Relaxed structures: P63/mmc PdTe(10-10) on R-3m CdCl2(0001)

6 cells of PdTe(10-10) on 11 of CdCl2(0001), with [2-423] along [41-50]; the film is strained by +0.9% and −2.5% in the plane and +0.9% along its normal. The learned potential PET-MAD placed the film on the substrate, for up to three pairs of terminations. DFT then relaxed up to 6 Å on each side of the interface, with the rest of the substrate held and the rest of the film rigid, and the same atoms of each slab alone.

The interface (44 Cd, 88 Cl, 48 Pd and 48 Te atoms), relaxed in r2SCAN+rVV10:
228
Lattice="-1.9201 9.977 0 -13.4405 -3.3256 0 0 0 50.4" pbc="T T F"
Cl -11.523 -2.219 6.88
Cl -13.443 1.107 6.88
Cl -9.603 1.106 6.88
Cl -5.763 1.107 6.88
Cl -1.923 1.107 6.88
Cl -11.523 4.432 6.88
Cl -7.683 4.432 6.88
Cl -3.843 4.432 6.88
Cl -9.603 7.758 6.88
Cl -5.763 7.758 6.88
Cl -1.923 7.758 6.88
Cd -11.522 -0.001 8.323
Cd -7.682 -0.001 8.323
Cd -3.842 -0.001 8.323
Cd -0.002 -0.001 8.323
Cd -13.443 3.325 8.323
Cd -9.602 3.325 8.323
Cd -5.762 3.325 8.323
Cd -1.922 3.325 8.323
Cd -11.522 6.651 8.323
Cd -7.682 6.651 8.323
Cd -3.842 6.651 8.323
Cl -13.443 -1.109 9.759
Cl -9.603 -1.109 9.759
Cl -5.763 -1.109 9.759
Cl -11.523 2.217 9.759
Cl -7.683 2.217 9.759
Cl -3.843 2.217 9.759
Cl -13.443 5.542 9.759
Cl -9.603 5.542 9.759
Cl -5.763 5.542 9.759
Cl -1.923 5.542 9.759
Cl -3.843 8.868 9.759
Cl -11.52 0 12.721
Cl -7.68 0 12.721
Cl -3.84 0 12.721
Cl 0 0 12.721
Cl -13.441 3.326 12.721
Cl -9.6 3.326 12.721
Cl -5.76 3.326 12.721
Cl -1.92 3.326 12.721
Cl -11.52 6.651 12.721
Cl -7.68 6.651 12.721
Cl -3.84 6.651 12.721
Cd -13.44 -1.109 14.16
Cd -9.6 -1.109 14.16
Cd -5.76 -1.109 14.16
Cd -11.52 2.217 14.16
Cd -7.68 2.217 14.16
Cd -3.84 2.217 14.16
Cd -13.441 5.543 14.16
Cd -9.6 5.543 14.16
Cd -5.76 5.543 14.16
Cd -1.92 5.543 14.16
Cd -3.84 8.868 14.16
Cl -11.52 -2.217 15.599
Cl -13.441 1.109 15.599
Cl -9.6 1.109 15.599
Cl -5.76 1.109 15.599
Cl -1.92 1.109 15.599
Cl -11.52 4.434 15.599
Cl -7.68 4.434 15.599
Cl -3.84 4.434 15.599
Cl -9.6 7.76 15.599
Cl -5.76 7.76 15.599
Cl -1.92 7.76 15.599
Cl -13.44 -1.109 18.513
Cl -9.6 -1.109 18.513
Cl -5.76 -1.109 18.513
Cl -11.52 2.217 18.513
Cl -7.68 2.217 18.513
Cl -3.84 2.217 18.513
Cl -13.441 5.543 18.513
Cl -9.6 5.543 18.513
Cl -5.76 5.543 18.513
Cl -1.92 5.543 18.513
Cl -3.84 8.868 18.513
Cd -11.52 -2.217 19.952
Cd -13.441 1.109 19.952
Cd -9.6 1.109 19.952
Cd -5.76 1.109 19.952
Cd -1.92 1.109 19.952
Cd -11.52 4.434 19.952
Cd -7.68 4.434 19.952
Cd -3.84 4.434 19.952
Cd -9.6 7.76 19.952
Cd -5.76 7.76 19.952
Cd -1.92 7.76 19.952
Cl -11.52 0 21.391
Cl -7.68 0 21.391
Cl -3.84 0 21.391
Cl 0 0 21.391
Cl -13.441 3.326 21.391
Cl -9.6 3.326 21.391
Cl -5.76 3.326 21.391
Cl -1.92 3.326 21.391
Cl -11.52 6.651 21.391
Cl -7.68 6.651 21.391
Cl -3.84 6.651 21.391
Cl -5.761 1.095 24.306
Cl -1.913 1.104 24.336
Cl -3.823 4.417 24.304
Cl -7.706 4.451 24.337
Cl -9.608 7.747 24.337
Cl -1.895 7.746 24.326
Cl -5.773 7.766 24.322
Cl -11.511 -2.213 24.353
Cl -13.428 1.095 24.361
Cl -9.615 1.127 24.355
Cl -11.517 4.422 24.363
Cd -7.68 0.012 25.742
Cd -5.755 3.337 25.708
Cd -3.828 6.653 25.716
Cd -11.517 0.003 25.809
Cd -3.844 -0.017 25.763
Cd -13.437 3.302 25.8
Cd -9.608 3.334 25.815
Cd -1.918 3.296 25.782
Cd -15.349 6.647 25.762
Cd -11.52 6.648 25.788
Cd -7.69 6.652 25.783
Cl -13.426 -1.126 27.23
Cl -9.577 -1.096 27.203
Cl -5.788 -1.106 27.197
Cl -7.642 2.248 27.18
Cl -3.878 2.192 27.175
Cl -13.448 5.521 27.205
Cl -1.95 5.504 27.187
Cl -9.613 5.556 27.243
Cl -5.723 5.561 27.164
Cl -3.815 8.861 27.184
Cl -11.519 2.215 27.261
Te -8.966 1.07 30.365
Te -2.212 2.761 30.372
Te -14.051 3.315 30.368
Te -7.364 4.947 30.368
Te -12.469 7.181 30.367
Te -5.748 8.842 30.373
Pd -8.479 -1.431 31.532
Pd -11.021 -0.291 31.537
Pd -1.761 0.234 31.532
Pd -13.596 0.797 31.535
Pd -4.293 1.385 31.528
Pd -6.883 2.442 31.527
Pd -9.42 3.587 31.534
Pd -11.995 4.675 31.536
Pd -2.694 5.267 31.529
Pd -14.538 5.815 31.534
Pd -5.284 6.323 31.527
Pd -7.816 7.474 31.531
Te -13.114 -1.686 32.589
Te -6.384 -0.027 32.582
Te -11.509 2.192 32.591
Te -4.789 3.854 32.579
Te -9.903 6.07 32.588
Te -3.194 7.736 32.582
Te -9.747 -0.86 33.954
Te -3.032 0.807 33.954
Te -8.145 3.018 33.953
Te -1.435 4.69 33.954
Te -13.273 5.242 33.954
Te -6.547 6.9 33.953
Pd -11.832 -2.239 35.087
Pd -5.112 -0.578 35.084
Pd -7.667 0.523 35.084
Pd -10.232 1.639 35.087
Pd -0.947 2.188 35.085
Pd -12.787 2.742 35.085
Pd -3.512 3.303 35.084
Pd -6.066 4.404 35.083
Pd -8.632 5.519 35.086
Pd -11.187 6.621 35.085
Pd -1.912 7.184 35.086
Pd -4.467 8.285 35.083
Te -12.309 0.25 36.312
Te -5.589 1.913 36.312
Te -10.709 4.13 36.312
Te -3.989 5.793 36.312
Te -9.109 8.01 36.312
Te -2.389 9.673 36.312
Te -8.949 1.081 37.527
Te -2.229 2.744 37.527
Te -14.069 3.299 37.527
Te -7.349 4.961 37.527
Te -12.469 7.178 37.527
Te -5.749 8.841 37.527
Pd -8.479 -1.404 38.739
Pd -11.029 -0.307 38.741
Pd -1.758 0.259 38.739
Pd -13.599 0.813 38.739
Pd -4.309 1.355 38.741
Pd -6.879 2.476 38.739
Pd -9.429 3.573 38.741
Pd -11.999 4.693 38.739
Pd -2.709 5.235 38.741
Pd -14.549 5.79 38.741
Pd -5.279 6.356 38.739
Pd -7.829 7.453 38.741
Te -13.114 -1.688 39.888
Te -6.394 -0.025 39.888
Te -11.514 2.192 39.888
Te -4.794 3.855 39.888
Te -9.914 6.072 39.888
Te -3.194 7.735 39.888
Te -9.755 -0.855 41.264
Te -3.034 0.808 41.264
Te -8.155 3.025 41.264
Te -1.435 4.688 41.264
Te -13.275 5.242 41.264
Te -6.555 6.905 41.264
Pd -11.855 -2.246 42.308
Pd -5.135 -0.583 42.308
Pd -7.655 0.538 42.305
Pd -10.255 1.634 42.308
Pd -0.935 2.201 42.305
Pd -12.775 2.755 42.305
Pd -3.535 3.297 42.308
Pd -6.055 4.418 42.305
Pd -8.655 5.514 42.308
Pd -11.175 6.635 42.305
Pd -1.935 7.177 42.308
Pd -4.455 8.298 42.305
Te -12.314 0.254 43.518
Te -5.594 1.917 43.518
Te -10.714 4.134 43.518
Te -3.994 5.797 43.518
Te -9.114 8.014 43.518
Te -2.394 9.677 43.518

The strained slab of P63/mmc PdTe(10-10) alone (48 Pd and 48 Te atoms), relaxed in r2SCAN+rVV10:
96
Lattice="-1.9201 9.977 0 -13.4405 -3.3256 0 0 0 26.88" pbc="T T F"
Te -8.953 1.082 6.875
Te -2.232 2.745 6.875
Te -14.072 3.299 6.875
Te -7.354 4.963 6.874
Te -12.473 7.18 6.875
Te -5.753 8.842 6.874
Pd -8.485 -1.427 8.058
Pd -11.02 -0.289 8.058
Pd -1.765 0.235 8.057
Pd -13.605 0.79 8.057
Pd -4.3 1.375 8.058
Pd -6.885 2.453 8.057
Pd -9.42 3.591 8.057
Pd -12.005 4.67 8.057
Pd -2.699 5.254 8.058
Pd -14.54 5.808 8.058
Pd -5.285 6.332 8.056
Pd -7.82 7.472 8.058
Te -13.113 -1.69 9.108
Te -6.392 -0.026 9.109
Te -11.512 2.19 9.109
Te -4.792 3.854 9.108
Te -9.912 6.07 9.109
Te -3.193 7.733 9.108
Te -9.751 -0.859 10.479
Te -3.03 0.805 10.478
Te -8.15 3.022 10.478
Te -1.43 4.685 10.478
Te -13.271 5.239 10.478
Te -6.551 6.902 10.478
Pd -11.833 -2.241 11.606
Pd -5.112 -0.578 11.608
Pd -7.667 0.524 11.608
Pd -10.232 1.639 11.607
Pd -0.947 2.186 11.608
Pd -12.787 2.741 11.609
Pd -3.512 3.303 11.607
Pd -6.067 4.404 11.607
Pd -8.632 5.519 11.607
Pd -11.187 6.621 11.609
Pd -1.912 7.182 11.608
Pd -4.467 8.284 11.607
Te -12.308 0.249 12.832
Te -5.587 1.912 12.832
Te -10.708 4.129 12.832
Te -3.987 5.792 12.832
Te -9.108 8.009 12.832
Te -2.387 9.672 12.832
Te -8.947 1.08 14.047
Te -2.227 2.743 14.047
Te -14.068 3.297 14.047
Te -7.348 4.96 14.047
Te -12.468 7.177 14.047
Te -5.747 8.84 14.047
Pd -8.477 -1.405 15.259
Pd -11.028 -0.308 15.261
Pd -1.757 0.257 15.259
Pd -13.598 0.812 15.259
Pd -4.307 1.354 15.261
Pd -6.877 2.475 15.259
Pd -9.428 3.571 15.261
Pd -11.998 4.692 15.259
Pd -2.707 5.234 15.261
Pd -14.548 5.789 15.261
Pd -5.277 6.355 15.259
Pd -7.827 7.451 15.261
Te -13.113 -1.689 16.408
Te -6.393 -0.026 16.408
Te -11.513 2.191 16.408
Te -4.793 3.854 16.408
Te -9.913 6.071 16.408
Te -3.193 7.734 16.408
Te -9.754 -0.856 17.785
Te -3.033 0.807 17.785
Te -8.153 3.024 17.785
Te -1.433 4.687 17.785
Te -13.274 5.241 17.785
Te -6.553 6.904 17.785
Pd -11.854 -2.247 18.829
Pd -5.134 -0.584 18.829
Pd -7.654 0.537 18.826
Pd -10.254 1.633 18.829
Pd -0.934 2.2 18.826
Pd -12.774 2.754 18.826
Pd -3.534 3.296 18.829
Pd -6.054 4.417 18.826
Pd -8.654 5.513 18.829
Pd -11.174 6.634 18.826
Pd -1.934 7.176 18.829
Pd -4.454 8.297 18.826
Te -12.313 0.253 20.039
Te -5.593 1.916 20.039
Te -10.713 4.133 20.039
Te -3.993 5.796 20.039
Te -9.113 8.013 20.039
Te -2.393 9.676 20.039
